Relaxed structures: F-43m AlP(110) on R-3 Y6WO12(01-12)

3 cells of AlP(110) on 1 of Y6WO12(01-12), with [1-1-2] along [01-1-1]; the film is strained by +2.9% and −4.1% in the plane and +0.8% along its normal. The learned potential PET-MAD placed the film on the substrate, for up to three pairs of terminations. DFT then relaxed up to 6 Å on each side of the interface, with the rest of the substrate held and the rest of the film rigid, and the same atoms of each slab alone.

The interface (30 Al, 60 O, 30 P, 5 W and 30 Y atoms), relaxed in r2SCAN+rVV10:
155
Lattice="6.4185 0 0 0 9.7368 0 0 0 53.76" pbc="T T F"
Y 4.757 5.492 7.231
O 5.141 3.493 7.482
O 2.298 8.449 7.875
O 6.058 6.76 8.099
O 2.605 1.571 8.168
Y 0.389 2.398 8.434
O 3.641 5.606 8.971
Y 1.548 6.46 9.041
O 1.448 4.049 9.245
W 2.592 9.689 9.155
O 4.447 9.332 9.308
Y 3.52 3.224 9.541
O 0.802 0.462 9.619
O 5.582 2.84 10.165
Y 4.769 7.244 10.191
O 2.404 8.078 10.409
O 3.182 1.252 10.761
O 0.284 6.129 10.787
Y 5.463 0.798 11.126
Y 0.582 4.056 11.471
O 5.742 8.454 11.735
O 2.951 3.86 11.76
O 3.769 6.449 12.227
Y 1.265 7.478 12.31
O 0.52 2.073 12.396
Y 2.526 1.447 12.999
O 5.376 4.354 13.136
O 4.63 0.777 13.211
W 3.518 4.868 13.306
O 2.406 8.96 13.401
O 1.66 5.382 13.475
Y 4.51 8.29 13.613
O 0.095 7.718 14.249
Y 5.769 2.277 14.307
O 3.3 3.273 14.379
O 4.08 5.95 14.809
O 1.274 1.242 14.899
Y 0.039 5.698 15.165
Y 1.545 8.907 15.516
O 0.31 3.626 15.782
O 3.923 8.655 15.872
O 4.702 1.595 16.302
Y 2.234 2.592 16.375
O 1.489 6.888 16.432
Y 3.493 6.315 17.068
O 6.343 9.223 17.206
O 5.596 5.646 17.28
W 4.485 0 17.375
O 2.627 0.514 17.545
O 3.373 4.091 17.47
Y 5.477 3.422 17.682
O 1.062 2.849 18.319
Y 0.318 7.145 18.376
O 4.267 8.141 18.449
O 5.047 1.081 18.878
O 2.241 6.111 18.968
Y 1.006 0.83 19.235
Y 2.512 4.038 19.585
O 4.889 3.787 19.942
O 1.277 8.495 19.852
O 5.669 6.464 20.371
Y 3.2 7.46 20.444
O 2.456 2.019 20.501
Y 4.46 1.447 21.138
O 0.145 0.777 21.35
O 0.891 4.354 21.275
W 5.452 4.868 21.445
O 4.34 8.96 21.54
O 3.594 5.382 21.614
Y 0.025 8.29 21.752
O 2.027 7.68 22.357
Y 1.272 2.287 22.452
O 5.219 3.287 22.541
O 3.206 1.308 23.01
O 6.026 5.918 22.964
Y 1.982 5.703 23.302
Y 3.477 8.948 23.599
O 2.204 3.626 23.988
O 5.779 8.525 23.954
O 0.167 1.718 24.533
Y 4.108 2.533 24.612
O 3.393 6.929 24.613
O 1.72 9.28 25.007
Y 5.448 6.461 25.209
O 4.501 0.425 25.384
W 6.332 9.709 25.421
O 1.135 5.718 25.453
O 5.21 4.209 25.724
Y 0.948 3.456 25.794
Y 2.128 7.453 26.341
O 6.359 8.102 26.458
O 2.85 2.982 26.637
O 0.223 0.804 27.099
O 4.206 6.482 27.267
Y 4.114 4.311 27.558
P 3.711 9.432 28.62
Al 5.915 0.517 28.682
P 1.733 6.096 28.89
Al 3.942 7.15 28.902
P 5.968 2.887 28.983
Al 1.467 3.918 29.485
Al 2.853 0.355 30.677
P 0.622 9.365 30.659
P 4.96 6.131 30.802
Al 0.715 6.984 30.809
P 2.874 2.787 30.883
Al 5.002 3.755 30.937
Al 6.069 0.416 32.695
P 3.861 9.363 32.723
P 6.053 2.828 32.805
Al 1.789 3.721 32.797
P 1.748 6.114 32.76
Al 3.921 6.979 32.76
Al 2.853 0.46 34.705
P 2.821 2.856 34.705
Al 4.992 3.705 34.705
P 4.96 6.101 34.705
Al 0.713 6.951 34.705
P 0.681 9.347 34.705
Al 6.062 0.46 36.652
P 6.03 2.856 36.652
Al 1.783 3.705 36.652
P 1.751 6.101 36.652
Al 3.923 6.951 36.652
P 3.89 9.347 36.652
Al 2.853 0.46 38.599
P 2.821 2.856 38.599
Al 4.992 3.705 38.599
P 4.96 6.101 38.599
Al 0.713 6.951 38.599
P 0.681 9.347 38.599
Al 6.062 0.46 40.546
P 6.03 2.856 40.546
Al 1.783 3.705 40.546
P 1.751 6.101 40.546
Al 3.923 6.951 40.546
P 3.89 9.347 40.546
Al 2.843 0.475 42.466
P 2.803 2.873 42.507
Al 4.983 3.72 42.466
P 4.943 6.119 42.507
Al 0.704 6.966 42.466
P 0.664 9.364 42.507
P 6.025 2.851 44.415
P 1.746 6.096 44.415
P 3.885 9.342 44.415
Al 6.057 0.449 44.513
Al 1.778 3.695 44.513
Al 3.918 6.94 44.513
Al 2.527 0.705 45.95
Al 4.666 3.951 45.95
Al 0.387 7.196 45.95
P 2.694 2.943 46.559
P 4.834 6.189 46.559
P 0.555 9.434 46.559

The strained slab of F-43m AlP(110) alone (30 Al and 30 P atoms), relaxed in r2SCAN+rVV10:
60
Lattice="6.4185 0 0 0 9.7368 0 0 0 32" pbc="T T F"
P 5.911 2.945 7.052
P 1.631 6.191 7.051
P 3.771 9.436 7.052
Al 5.753 0.702 7.654
Al 1.474 3.948 7.654
Al 3.614 7.193 7.654
Al 2.86 0.45 9.101
Al 4.999 3.696 9.101
Al 0.721 6.942 9.101
P 2.822 2.851 9.201
P 4.962 6.097 9.201
P 0.683 9.342 9.201
P 6.015 2.877 11.112
P 1.736 6.123 11.112
P 3.875 9.368 11.112
Al 6.06 0.477 11.154
Al 1.781 3.723 11.154
Al 3.921 6.968 11.154
Al 2.857 0.464 13.081
P 2.825 2.86 13.081
Al 4.997 3.71 13.081
P 4.964 6.106 13.081
Al 0.717 6.955 13.081
P 0.685 9.351 13.081
Al 6.066 0.464 15.028
P 6.034 2.86 15.028
Al 1.787 3.71 15.028
P 1.755 6.106 15.028
Al 3.927 6.955 15.028
P 3.894 9.351 15.028
Al 2.857 0.464 16.975
P 2.825 2.86 16.975
Al 4.997 3.71 16.975
P 4.964 6.106 16.975
Al 0.717 6.955 16.975
P 0.685 9.351 16.975
Al 6.066 0.464 18.922
P 6.034 2.86 18.922
Al 1.787 3.71 18.922
P 1.755 6.106 18.922
Al 3.927 6.955 18.922
P 3.894 9.351 18.922
Al 2.847 0.479 20.842
Al 4.987 3.725 20.842
Al 0.708 6.97 20.842
P 2.807 2.877 20.883
P 4.947 6.123 20.883
P 0.668 9.369 20.883
P 6.029 2.855 22.791
P 1.75 6.101 22.791
P 3.889 9.346 22.791
Al 6.061 0.454 22.889
Al 1.782 3.699 22.889
Al 3.922 6.945 22.889
Al 2.531 0.71 24.327
Al 4.67 3.955 24.327
Al 0.391 7.201 24.327
P 2.698 2.947 24.935
P 4.838 6.193 24.935
P 0.559 9.438 24.935

The interface (30 Al, 60 O, 30 P, 5 W and 30 Y atoms), relaxed in r2SCAN+rVV10:
155
Lattice="6.4185 0 0 0 9.7368 0 0 0 53.76" pbc="T T F"
O 6.116 1.258 6.952
Y 6.283 9.087 7.772
O 2.111 8.631 7.98
O 6.152 7.045 8.435
O 2.733 1.651 8.487
Y 0.535 2.374 8.462
Y 1.646 6.368 9.175
O 4.524 9.268 9.238
O 1.423 4.129 9.414
O 3.716 5.506 9.386
W 2.695 9.717 9.381
O 0.73 0.428 9.609
Y 3.487 3.418 9.835
O 5.558 2.807 10.156
Y 4.873 7.079 10.265
O 2.448 8.135 10.517
O 3.169 1.045 10.966
O 0.381 6.11 10.974
Y 5.491 0.79 11.264
Y 0.536 4.03 11.564
O 5.745 8.457 11.863
O 2.902 3.747 11.97
O 3.763 6.407 12.388
O 0.501 2.033 12.498
Y 1.268 7.479 12.464
Y 2.526 1.447 13.158
O 5.376 4.354 13.295
O 4.63 0.777 13.37
W 3.518 4.868 13.465
O 1.66 5.382 13.634
O 2.406 8.96 13.559
Y 4.51 8.29 13.772
O 0.095 7.718 14.408
Y 5.769 2.277 14.465
O 3.3 3.273 14.538
O 4.08 5.95 14.968
O 1.274 1.242 15.058
Y 0.039 5.698 15.324
Y 1.545 8.907 15.675
O 0.31 3.626 15.941
O 3.923 8.655 16.031
O 4.702 1.595 16.461
Y 2.234 2.592 16.533
O 1.489 6.888 16.591
Y 3.493 6.315 17.227
O 5.596 5.646 17.439
O 6.343 9.223 17.364
W 4.485 0 17.534
O 3.373 4.091 17.629
O 2.627 0.514 17.704
Y 5.477 3.422 17.841
O 1.062 2.849 18.477
Y 0.318 7.145 18.535
O 4.267 8.141 18.608
O 5.047 1.081 19.037
O 2.241 6.111 19.127
Y 1.006 0.83 19.393
Y 2.512 4.038 19.744
O 1.277 8.495 20.011
O 4.889 3.787 20.101
O 5.669 6.464 20.53
Y 3.2 7.46 20.603
O 2.456 2.019 20.66
Y 4.46 1.447 21.297
O 0.891 4.354 21.434
O 0.145 0.777 21.509
W 5.452 4.868 21.604
O 4.34 8.96 21.698
O 3.594 5.382 21.773
Y 0.025 8.29 21.911
O 2.027 7.732 22.546
Y 1.282 2.268 22.627
O 5.247 3.259 22.666
O 6.015 5.97 23.086
O 3.22 1.257 23.209
Y 1.942 5.69 23.424
Y 3.472 8.903 23.776
O 2.199 3.643 24.106
O 5.858 8.707 24.117
Y 4.108 2.667 24.735
O 3.418 6.869 24.705
O 0.343 1.57 24.773
Y 5.363 6.269 25.519
O 1.965 9.262 25.525
O 5.329 4.147 25.561
O 1.126 5.663 25.57
W 6.368 9.635 25.652
O 4.584 0.469 25.861
Y 0.926 3.512 25.997
O 2.862 2.713 26.639
Y 2.199 7.155 26.56
O 0.004 8.045 26.576
Y 2.783 0.774 27.22
O 0.537 0.709 27.425
O 4.216 6.638 27.377
P 6.126 3.175 28.95
Al 6.204 0.816 29.069
Al 4.094 6.984 29.085
P 1.844 6.269 29.204
P 4.184 9.38 29.252
Al 1.723 4.021 29.605
Al 5.253 3.899 31.031
P 0.895 9.569 30.983
Al 3.11 0.542 31.117
P 3.103 2.954 31.114
P 5.154 6.257 31.071
Al 0.877 7.172 31.103
Al 6.311 0.631 32.995
P 6.253 3.025 33.006
Al 2.011 3.877 33.043
P 1.948 6.278 33.026
Al 4.129 7.104 33.025
P 4.138 9.494 33.069
Al 3.078 0.627 34.974
P 3.046 3.023 34.975
Al 5.218 3.873 34.974
P 5.185 6.269 34.975
Al 0.939 7.119 34.974
P 0.906 9.515 34.975
Al 6.288 0.627 36.921
P 6.255 3.023 36.922
Al 2.009 3.873 36.921
P 1.976 6.269 36.922
Al 4.148 7.119 36.921
P 4.116 9.515 36.922
Al 3.078 0.627 38.868
P 3.046 3.023 38.869
Al 5.218 3.873 38.868
P 5.185 6.269 38.869
Al 0.939 7.119 38.868
P 0.906 9.515 38.869
Al 6.288 0.627 40.816
P 6.255 3.023 40.816
Al 2.009 3.873 40.816
P 1.976 6.269 40.816
Al 4.148 7.119 40.816
P 4.116 9.515 40.816
Al 3.069 0.642 42.736
Al 5.208 3.888 42.736
Al 0.929 7.134 42.736
P 3.029 3.041 42.777
P 5.168 6.286 42.777
P 0.889 9.532 42.777
P 6.25 3.018 44.685
P 1.971 6.264 44.685
P 4.111 9.51 44.685
Al 6.283 0.617 44.782
Al 2.004 3.862 44.782
Al 4.143 7.108 44.782
Al 2.752 0.873 46.22
Al 4.892 4.118 46.22
Al 0.613 7.364 46.22
P 2.92 3.111 46.828
P 5.059 6.356 46.828
P 0.78 9.602 46.828
